Relaxed surfaces of Pd12AgBi3 (P4/mmm)

Miller indices refer to the conventional cell with roughly a = 4.1 Å, c = 16.2 Å. A slab's termination, or an adsorbate's site, needn't be the most stable one. Unless it was free, the lattice is the bulk crystal's, which may come from another functional.

A (114) slab (5 Ag, 15 Bi and 60 Pd atoms), relaxed in r2SCAN:
80
Lattice="5.7524 0 0 0 19.8965 0 0 0 24.0962" pbc="T T F"
Bi 0 1.587 7.271
Bi 2.876 6.703 7.268
Pd 2.876 1.679 7.422
Pd 1.451 4.152 7.392
Pd 4.301 4.152 7.392
Pd 0 6.692 7.372
Pd 1.424 9.167 7.425
Pd 4.328 9.167 7.425
Pd 2.876 11.689 7.388
Bi 0 11.77 7.383
Ag 2.876 16.569 7.365
Pd 1.417 18.996 7.399
Pd 4.335 18.996 7.399
Pd 1.454 14.164 7.504
Pd 4.298 14.164 7.504
Pd 0 16.579 7.491
Bi 0 5 9.636
Bi 2.876 19.746 9.619
Pd 0 0.055 9.7
Pd 1.435 2.49 9.695
Pd 4.317 2.49 9.695
Pd 2.876 5.001 9.689
Pd 1.451 7.461 9.696
Pd 4.301 7.461 9.696
Pd 0 9.935 9.695
Bi 2.876 10.109 9.714
Pd 1.418 12.484 9.74
Pd 4.335 12.484 9.74
Pd 1.455 17.337 9.708
Pd 4.298 17.337 9.708
Ag 0 14.916 9.765
Pd 2.876 14.922 9.765
Pd 1.431 0.802 12.045
Pd 4.321 0.802 12.045
Pd 0 3.296 12.048
Bi 2.876 3.296 12.048
Pd 2.876 8.256 12.007
Pd 1.449 10.821 12.046
Pd 4.303 10.821 12.046
Pd 0 13.244 12.048
Ag 2.876 13.244 12.048
Pd 1.449 15.667 12.05
Pd 4.303 15.667 12.05
Bi 0 18.062 11.96
Pd 1.431 5.79 12.052
Pd 4.321 5.79 12.052
Bi 0 8.426 12.136
Pd 2.876 18.232 12.089
Ag 0 11.573 14.331
Pd 2.876 11.566 14.332
Pd 2.876 1.591 14.407
Pd 1.435 4.102 14.401
Pd 4.317 4.102 14.401
Pd 0 6.537 14.396
Pd 1.455 9.151 14.388
Pd 4.298 9.151 14.388
Pd 1.418 14.004 14.356
Pd 4.335 14.004 14.356
Bi 2.876 16.379 14.382
Pd 0 16.553 14.401
Pd 1.451 19.027 14.4
Pd 4.301 19.027 14.4
Bi 0 1.592 14.46
Bi 2.876 6.742 14.477
Pd 0 9.909 16.605
Pd 1.454 12.324 16.593
Pd 4.298 12.324 16.593
Pd 1.451 2.44 16.705
Pd 4.301 2.44 16.705
Pd 2.876 4.913 16.675
Pd 1.417 7.492 16.697
Pd 4.335 7.492 16.697
Ag 2.876 9.919 16.732
Bi 0 14.718 16.713
Pd 2.876 14.799 16.709
Pd 1.424 17.321 16.672
Pd 4.328 17.321 16.672
Pd 0 19.796 16.724
Bi 0 5.005 16.826
Bi 2.876 19.785 16.829

A (001) slab (1 Ag, 3 Bi and 12 Pd atoms), relaxed in r2SCAN with the first 8 atoms held:
16
Lattice="4.0676 0 0 0 4.0676 0 0 0 28.7174" pbc="T T F"
Pd 0 0 11.327
Ag 2.034 2.034 11.327
Pd 2.034 0 13.27
Pd 0 2.034 13.27
Bi 2.034 2.034 15.17
Pd 0 0 15.425
Pd 2.034 0 17.401
Pd 0 2.034 17.401
Pd 0 0 7.476
Bi 2.034 2.034 7.466
Pd 2.034 0 9.409
Pd 0 2.034 9.409
Pd 0 0 19.393
Bi 2.034 2.034 19.511
Pd 2.034 0 21.409
Pd 0 2.034 21.409

A (113) slab (5 Ag, 15 Bi and 60 Pd atoms), relaxed in r2SCAN with the first 28 atoms held:
80
Lattice="5.7524 0 0 2.8762 18.3838 0 0 0 26.8003" pbc="T T F"
Pd 1.438 4.688 11.35
Pd 4.314 4.688 11.35
Bi 5.752 2.043 11.573
Pd 2.876 2.268 11.693
Pd 4.314 18.074 11.951
Pd 7.19 18.074 11.951
Pd 2.876 15.684 12.309
Ag 5.752 15.684 12.309
Pd 4.314 13.294 12.668
Pd 7.19 13.294 12.668
Pd 5.752 10.716 12.926
Bi 2.876 10.941 13.046
Pd 1.438 8.296 13.269
Pd 4.314 8.296 13.269
Pd 2.876 5.817 13.579
Bi 5.752 5.817 13.579
Pd 1.438 3.338 13.89
Pd 4.314 3.338 13.89
Bi 2.876 0.693 14.113
Pd 5.752 0.918 14.233
Pd 4.314 16.724 14.491
Pd 7.19 16.724 14.491
Ag 2.876 14.334 14.849
Pd 5.752 14.334 14.849
Pd 4.314 11.944 15.207
Pd 7.19 11.944 15.207
Pd 2.876 9.366 15.466
Bi 5.752 9.591 15.585
Ag 5.752 18.234 7.319
Pd 2.876 18.209 7.438
Pd 4.339 15.874 7.701
Pd 7.166 15.874 7.701
Bi 2.876 13.521 7.891
Pd 5.752 13.451 7.913
Pd 4.302 11.008 8.271
Pd 7.203 11.008 8.271
Bi 5.752 8.557 8.415
Pd 2.876 8.566 8.519
Pd 1.431 6.075 8.858
Pd 4.322 6.075 8.858
Bi 2.876 3.513 9.058
Pd 5.752 3.654 9.177
Pd 1.459 1.107 9.385
Pd 4.294 1.107 9.385
Ag 2.876 17.01 9.836
Pd 5.752 17.036 9.824
Pd 4.296 14.587 10.144
Pd 7.209 14.587 10.144
Pd 2.876 12.072 10.431
Bi 5.752 12.243 10.46
Pd 4.325 9.621 10.733
Pd 7.18 9.621 10.733
Bi 2.876 7.18 10.995
Pd 5.752 7.182 11.034
Pd 1.442 6.947 15.806
Pd 4.31 6.947 15.806
Pd 5.752 4.453 16.123
Bi 2.876 4.456 16.169
Pd 1.427 2.01 16.422
Pd 4.325 2.01 16.422
Bi 2.876 17.766 16.689
Pd 5.752 17.939 16.732
Pd 4.336 15.398 16.993
Pd 7.168 15.398 16.993
Pd 2.876 12.95 17.361
Ag 5.752 12.918 17.43
Pd 4.283 10.545 17.714
Pd 7.221 10.545 17.714
Pd 5.752 8.012 17.965
Bi 2.876 8.119 18.097
Pd 1.426 5.581 18.298
Pd 4.326 5.581 18.298
Pd 2.876 3.089 18.632
Bi 5.752 3.091 18.739
Pd 1.452 0.646 18.881
Pd 4.3 0.646 18.881
Bi 5.752 16.5 19.239
Pd 2.876 16.613 19.226
Pd 4.268 14.184 19.393
Pd 7.237 14.184 19.393

A (112) slab (4 Ag, 12 Bi and 48 Pd atoms), relaxed in r2SCAN:
64
Lattice="5.7524 0 0 0 17.2221 0 0 0 25.3303" pbc="T T F"
Pd 0 11.391 7.428
Bi 2.876 11.436 7.422
Pd 1.382 0.256 8.045
Pd 4.37 0.256 8.045
Pd 1.451 9.084 8.079
Pd 4.301 9.084 8.079
Ag 2.876 15.192 8.535
Bi 0 6.683 8.561
Pd 2.876 6.767 8.668
Pd 0 15.183 8.694
Pd 1.437 4.358 9.279
Pd 4.315 4.358 9.279
Pd 1.457 12.925 9.31
Pd 4.296 12.925 9.31
Bi 2.876 1.848 9.663
Pd 0 2.003 9.802
Pd 2.876 10.499 10.088
Bi 0 10.632 10.109
Pd 1.463 16.624 10.584
Pd 4.29 16.624 10.584
Pd 1.422 8.137 10.735
Pd 4.331 8.137 10.735
Bi 2.876 5.735 11.292
Pd 0 5.753 11.32
Ag 0 14.288 11.321
Pd 2.876 14.291 11.291
Pd 1.424 3.335 11.918
Pd 4.328 3.335 11.918
Pd 1.43 11.999 12.08
Pd 4.322 11.999 12.08
Bi 0 0.802 12.45
Pd 2.876 1.008 12.476
Pd 0 9.489 12.854
Bi 2.876 9.695 12.88
Pd 1.446 15.721 13.25
Pd 4.307 15.721 13.25
Pd 1.452 7.162 13.412
Pd 4.3 7.162 13.412
Pd 2.876 4.744 14.01
Bi 0 4.762 14.038
Pd 0 13.429 14.04
Ag 2.876 13.432 14.01
Pd 1.455 2.36 14.595
Pd 4.298 2.36 14.595
Pd 1.413 11.095 14.746
Pd 4.339 11.095 14.746
Pd 0 -0.001 15.242
Bi 2.876 17.087 15.221
Pd 2.876 8.494 15.528
Bi 0 8.649 15.667
Pd 1.419 14.794 16.021
Pd 4.333 14.794 16.021
Pd 1.439 6.14 16.051
Pd 4.313 6.14 16.051
Pd 2.876 12.537 16.636
Pd 0 3.731 16.662
Bi 2.876 3.814 16.769
Ag 0 12.527 16.795
Pd 1.425 1.413 17.251
Pd 4.328 1.413 17.251
Pd 1.494 10.241 17.285
Pd 4.258 10.241 17.285
Bi 0 16.284 17.908
Pd 2.876 16.328 17.902

A (114) slab (4 Ag, 12 Bi and 48 Pd atoms), relaxed in r2SCAN:
64
Lattice="5.7524 0 0 0 19.8965 0 0 0 21.7496" pbc="T T F"
Bi 0 1.583 7.279
Bi 2.876 6.689 7.279
Bi 0 11.753 7.338
Pd 2.876 1.682 7.407
Pd 1.451 4.157 7.405
Pd 4.301 4.157 7.405
Pd 0 6.696 7.384
Pd 1.426 9.169 7.442
Pd 4.327 9.169 7.442
Pd 2.876 11.675 7.388
Ag 2.876 16.57 7.36
Pd 1.417 18.992 7.396
Pd 4.336 18.992 7.396
Pd 1.449 14.158 7.495
Pd 4.303 14.158 7.495
Pd 0 16.569 7.485
Bi 0 4.985 9.642
Bi 2.876 19.744 9.607
Pd 0 0.028 9.704
Pd 1.44 2.469 9.687
Pd 4.312 2.469 9.687
Pd 2.876 4.97 9.724
Pd 1.454 7.45 9.702
Pd 4.299 7.45 9.702
Pd 0 9.936 9.704
Bi 2.876 10.092 9.747
Pd 1.409 12.468 9.703
Pd 4.343 12.468 9.703
Pd 2.876 14.926 9.736
Pd 1.448 17.331 9.703
Pd 4.305 17.331 9.703
Ag 0 14.911 9.768
Pd 1.422 0.804 12.048
Pd 4.33 0.804 12.048
Pd 0 3.285 12.026
Pd 2.876 8.226 12.045
Pd 1.428 10.82 12.046
Pd 4.324 10.82 12.046
Pd 0 13.226 12.013
Ag 2.876 13.24 11.982
Pd 1.467 15.684 12.047
Pd 4.285 15.684 12.047
Bi 0 18.059 12.003
Pd 2.876 18.215 12.045
Bi 2.876 3.27 12.108
Pd 1.436 5.785 12.063
Pd 4.317 5.785 12.063
Bi 0 8.407 12.142
Pd 1.425 4.098 14.345
Pd 4.327 4.098 14.345
Pd 0 6.572 14.343
Pd 2.876 11.582 14.265
Pd 1.427 13.993 14.255
Pd 4.325 13.993 14.255
Pd 1.45 18.983 14.308
Pd 4.302 18.983 14.308
Pd 2.876 1.559 14.366
Pd 1.459 9.159 14.353
Pd 4.293 9.159 14.353
Ag 0 11.582 14.39
Bi 2.876 16.398 14.411
Pd 0 16.476 14.362
Bi 0 1.566 14.47
Bi 2.876 6.671 14.471

A (114) slab with C added as an adsorbate (4 Ag, 12 Bi, 1 C and 48 Pd atoms), relaxed in r2SCAN with the first 32 atoms held:
65
Lattice="5.7524 0 0 0 19.8965 0 0 0 21.7496" pbc="T T F"
Bi 0 1.583 6.029
Bi 2.876 6.689 6.029
Pd 0 6.696 6.134
Pd 2.876 11.675 6.138
Bi 0 11.753 6.088
Ag 2.876 16.57 6.11
Pd 1.417 18.992 6.146
Pd 4.336 18.992 6.146
Pd 2.876 1.682 6.157
Pd 1.451 4.157 6.155
Pd 4.301 4.157 6.155
Pd 1.426 9.169 6.192
Pd 4.327 9.169 6.192
Pd 1.449 14.158 6.245
Pd 4.303 14.158 6.245
Pd 0 16.569 6.235
Pd 1.44 2.469 8.437
Pd 4.312 2.469 8.437
Bi 0 4.985 8.392
Bi 2.876 19.744 8.357
Pd 0 0.028 8.454
Pd 2.876 4.97 8.474
Pd 1.454 7.45 8.452
Pd 4.299 7.45 8.452
Pd 0 9.936 8.454
Bi 2.876 10.092 8.497
Pd 1.409 12.468 8.453
Pd 4.343 12.468 8.453
Ag 0 14.911 8.518
Pd 2.876 14.926 8.486
Pd 1.448 17.331 8.453
Pd 4.305 17.331 8.453
Ag 2.876 13.232 10.713
Bi 0 18.057 10.737
Pd 1.417 0.83 10.796
Pd 4.336 0.83 10.796
Pd 0 3.306 10.774
Pd 1.442 5.794 10.82
Pd 4.311 5.794 10.82
Pd 2.876 8.238 10.796
Pd 1.421 10.807 10.8
Pd 4.332 10.807 10.8
Pd 0 13.211 10.797
Pd 1.467 15.674 10.827
Pd 4.286 15.674 10.827
Pd 2.876 18.256 10.784
Bi 2.876 3.279 10.852
Bi 0 8.375 10.865
Pd 2.876 1.592 13.121
Pd 1.431 4.108 13.106
Pd 4.321 4.108 13.106
Pd 0 6.537 13.111
Pd 1.432 9.066 13.115
Pd 4.321 9.066 13.115
Pd 2.876 11.435 13.051
Pd 1.42 13.988 13.07
Pd 4.332 13.988 13.07
Pd 0 16.51 13.136
Bi 2.876 16.617 13.132
Pd 1.433 19.058 13.053
Pd 4.32 19.058 13.053
Bi 0 1.64 13.23
Ag 0 11.513 13.164
Bi 2.876 6.643 13.254
C 2.876 13.09 13.856

A (114) slab with C added as an adsorbate (4 Ag, 12 Bi, 1 C and 48 Pd atoms), relaxed in r2SCAN with the first 32 atoms held:
65
Lattice="5.7524 0 0 0 19.8965 0 0 0 21.7496" pbc="T T F"
Bi 0 1.583 6.029
Bi 2.876 6.689 6.029
Pd 0 6.696 6.134
Pd 2.876 11.675 6.138
Bi 0 11.753 6.088
Ag 2.876 16.57 6.11
Pd 1.417 18.992 6.146
Pd 4.336 18.992 6.146
Pd 2.876 1.682 6.157
Pd 1.451 4.157 6.155
Pd 4.301 4.157 6.155
Pd 1.426 9.169 6.192
Pd 4.327 9.169 6.192
Pd 1.449 14.158 6.245
Pd 4.303 14.158 6.245
Pd 0 16.569 6.235
Pd 1.44 2.469 8.437
Pd 4.312 2.469 8.437
Bi 0 4.985 8.392
Bi 2.876 19.744 8.357
Pd 0 0.028 8.454
Pd 2.876 4.97 8.474
Pd 1.454 7.45 8.452
Pd 4.299 7.45 8.452
Pd 0 9.936 8.454
Bi 2.876 10.092 8.497
Pd 1.409 12.468 8.453
Pd 4.343 12.468 8.453
Ag 0 14.911 8.518
Pd 2.876 14.926 8.486
Pd 1.448 17.331 8.453
Pd 4.305 17.331 8.453
Ag 2.876 13.25 10.725
Pd 1.422 0.8 10.802
Pd 4.331 0.8 10.802
Pd 0 3.272 10.779
Pd 1.436 5.764 10.794
Pd 4.316 5.764 10.794
Pd 1.433 10.799 10.814
Pd 4.32 10.799 10.814
Pd 0 13.208 10.766
Pd 1.464 15.691 10.785
Pd 4.289 15.691 10.785
Bi 0 18.066 10.751
Pd 2.876 18.219 10.803
Bi 2.876 3.251 10.85
Pd 2.876 8.208 10.866
Bi 0 8.403 10.896
Pd 1.4 14.046 13.003
Pd 4.353 14.046 13.003
Pd 2.876 1.56 13.125
Pd 1.41 4.06 13.095
Pd 4.342 4.06 13.095
Pd 0 6.586 13.058
Ag 0 11.615 13.147
Pd 2.876 11.707 13.082
Pd 0 16.53 13.109
Pd 1.458 18.99 13.074
Pd 4.294 18.99 13.074
Bi 0 1.518 13.241
Bi 2.876 6.502 13.222
Bi 2.876 16.416 13.151
Pd 1.448 9.131 13.34
Pd 4.305 9.131 13.34
C 2.876 10.16 14.047

A (114) slab with CH3 added as an adsorbate (4 Ag, 12 Bi, 1 C, 3 H and 48 Pd atoms), relaxed in r2SCAN with the first 32 atoms held:
68
Lattice="5.7524 0 0 0 19.8965 0 0 0 21.7496" pbc="T T F"
Bi 0 1.583 6.029
Bi 2.876 6.689 6.029
Pd 0 6.696 6.134
Pd 2.876 11.675 6.138
Bi 0 11.753 6.088
Ag 2.876 16.57 6.11
Pd 1.417 18.992 6.146
Pd 4.336 18.992 6.146
Pd 2.876 1.682 6.157
Pd 1.451 4.157 6.155
Pd 4.301 4.157 6.155
Pd 1.426 9.169 6.192
Pd 4.327 9.169 6.192
Pd 1.449 14.158 6.245
Pd 4.303 14.158 6.245
Pd 0 16.569 6.235
Pd 1.44 2.469 8.437
Pd 4.312 2.469 8.437
Bi 0 4.985 8.392
Bi 2.876 19.744 8.357
Pd 0 0.028 8.454
Pd 2.876 4.97 8.474
Pd 1.454 7.45 8.452
Pd 4.299 7.45 8.452
Pd 0 9.936 8.454
Bi 2.876 10.092 8.497
Pd 1.409 12.468 8.453
Pd 4.343 12.468 8.453
Ag 0 14.911 8.518
Pd 2.876 14.926 8.486
Pd 1.448 17.331 8.453
Pd 4.305 17.331 8.453
Ag 2.876 13.237 10.738
Pd 1.422 0.806 10.797
Pd 4.33 0.806 10.797
Pd 0 3.286 10.78
Pd 1.437 5.787 10.811
Pd 4.315 5.787 10.811
Pd 2.876 8.23 10.791
Pd 1.441 10.829 10.809
Pd 4.312 10.829 10.809
Pd 0 13.225 10.76
Pd 1.467 15.683 10.793
Pd 4.286 15.683 10.793
Bi 0 18.058 10.751
Pd 2.876 18.217 10.794
Bi 2.876 3.272 10.86
Bi 0 8.413 10.899
Pd 1.423 14.001 13.004
Pd 4.33 14.002 13.004
Pd 2.876 1.565 13.114
Pd 1.424 4.111 13.098
Pd 4.328 4.111 13.098
Pd 0 6.591 13.087
Pd 1.463 9.175 13.113
Pd 4.291 9.175 13.114
Ag 0.001 11.588 13.127
Pd 2.878 11.61 13.147
Pd 0 16.478 13.107
Pd 1.45 18.99 13.057
Pd 4.302 18.989 13.057
Bi 0 1.575 13.216
Bi 2.876 6.679 13.216
Bi 2.876 16.404 13.154
C 2.874 11.747 15.183
H 3.804 12.212 15.508
H 2.016 12.341 15.496
H 2.797 10.725 15.558
